Relaxed crystal structures

LiCuGe (P63/mmc), relaxed in r2SCAN:
{"group": "P6_3/mmc", "cell": {"a": 4.185, "c": 5.494}, "sites": [["Li", "2a", 0, 0, 0], ["Cu", "2c", "1/3", "2/3", 0.25], ["Ge", "2d", "1/3", "2/3", 0.75]]}

LiCuSi (Immm), relaxed in r2SCAN:
{"group": "Immm", "cell": {"a": 4.105, "b": 7.189, "c": 5.238}, "sites": [["Li", "4j", 0.5, 0, 0.2519], ["Cu", "4h", 0, 0.1751, 0.5], ["Si", "4g", 0, 0.1651, 0]]}

LiCuGe (Fmmm), relaxed in r2SCAN:
{"group": "Fmmm", "cell": {"a": 4.877, "b": 9.411, "c": 7.551}, "sites": [["Li", "8i", 0, 0, 0.3241], ["Cu", "8f", 0.25, 0.25, 0.25], ["Ge", "8h", 0, 0.1372, 0]]}

LiCuSi (P63/mmc), relaxed in r2SCAN:
{"group": "P6_3/mmc", "cell": {"a": 4.101, "c": 5.292}, "sites": [["Li", "2a", 0, 0, 0], ["Cu", "2c", "1/3", "2/3", 0.25], ["Si", "2d", "1/3", "2/3", 0.75]]}

LiCuSi (Fmmm), relaxed in r2SCAN:
{"group": "Fmmm", "cell": {"a": 4.812, "b": 9.051, "c": 7.326}, "sites": [["Li", "8i", 0, 0, 0.3272], ["Cu", "8f", 0.25, 0.25, 0.25], ["Si", "8h", 0, 0.1348, 0]]}

LiGaSi (P-6m2), relaxed in r2SCAN:
{"group": "P-6m2", "cell": {"a": 4.101, "c": 6.643}, "sites": [["Li", "1a", 0, 0, 0], ["Li", "1b", 0, 0, 0.5], ["Ga", "2h", "1/3", "2/3", 0.3032], ["Si", "2i", "2/3", "1/3", 0.1871]]}

LiCuGe (Cmcm), relaxed in r2SCAN:
{"group": "Cmcm", "cell": {"a": 4.126, "b": 20.31, "c": 4.055}, "sites": [["Li", "4c", 0, 0.4585, 0.25], ["Li", "4c", 0, 0.1736, 0.25], ["Cu", "4c", 0, 0.6088, 0.25], ["Cu", "4c", 0, 0.746, 0.25], ["Ge", "4c", 0, 0.0418, 0.25], ["Ge", "4c", 0, 0.3211, 0.25]]}

LiCuSi (Cmcm), relaxed in r2SCAN:
{"group": "Cmcm", "cell": {"a": 4.048, "b": 19.937, "c": 3.925}, "sites": [["Li", "4c", 0, 0.4588, 0.25], ["Li", "4c", 0, 0.1725, 0.25], ["Cu", "4c", 0, 0.6085, 0.25], ["Cu", "4c", 0, 0.7461, 0.25], ["Si", "4c", 0, 0.04, 0.25], ["Si", "4c", 0, 0.3204, 0.25]]}

LiCuGe (Amm2), relaxed in r2SCAN:
{"group": "Amm2", "cell": {"a": 4.122, "b": 4.084, "c": 14.846}, "sites": [["Li", "2b", 0.5, 0, 0.557], ["Li", "2a", 0, 0, 0.236], ["Li", "2b", 0.5, 0, 0.9424], ["Cu", "2b", 0.5, 0, 0.1459], ["Cu", "2b", 0.5, 0, 0.3398], ["Cu", "2a", 0, 0, 0.8349], ["Ge", "2a", 0, 0, 0.0568], ["Ge", "2b", 0.5, 0, 0.7397], ["Ge", "2a", 0, 0, 0.4375]]}

LiCuGe (Cmcm), relaxed in PBEsol:
{"group": "Cmcm", "cell": {"a": 4.103, "b": 20.273, "c": 4.024}, "sites": [["Li", "4c", 0, 0.459, 0.25], ["Li", "4c", 0, 0.174, 0.25], ["Cu", "4c", 0, 0.6087, 0.25], ["Cu", "4c", 0, 0.7465, 0.25], ["Ge", "4c", 0, 0.0424, 0.25], ["Ge", "4c", 0, 0.3215, 0.25]]}

LiCuGe (P-4m2), relaxed in r2SCAN:
{"group": "P-4m2", "cell": {"a": 4.108, "c": 17.443}, "sites": [["Li", "1b", 0.5, 0.5, 0], ["Li", "2e", 0, 0, 0.172], ["Li", "2f", 0.5, 0.5, 0.3241], ["Li", "2g", 0, 0.5, 0.5774], ["Cu", "1c", 0.5, 0.5, 0.5], ["Cu", "2g", 0, 0.5, 0.0827], ["Cu", "2g", 0, 0.5, 0.9136], ["Cu", "2g", 0, 0.5, 0.7533], ["Ge", "1a", 0, 0, 0], ["Ge", "2f", 0.5, 0.5, 0.1664], ["Ge", "2e", 0, 0, 0.325], ["Ge", "2g", 0, 0.5, 0.4214]]}

LiCuGe (I41/amd), relaxed in r2SCAN:
{"group": "I4_1/amd", "origin": 2, "cell": {"a": 4.104, "c": 40.381}, "sites": [["Li", "8e", 0, 0.25, 0.5212], ["Li", "8e", 0, 0.25, 0.0871], ["Cu", "4a", 0, 0.75, 0.125], ["Cu", "4b", 0, 0.25, 0.375], ["Cu", "8e", 0, 0.25, 0.4456], ["Ge", "8e", 0, 0.25, 0.0209], ["Ge", "8e", 0, 0.25, 0.5894]]}
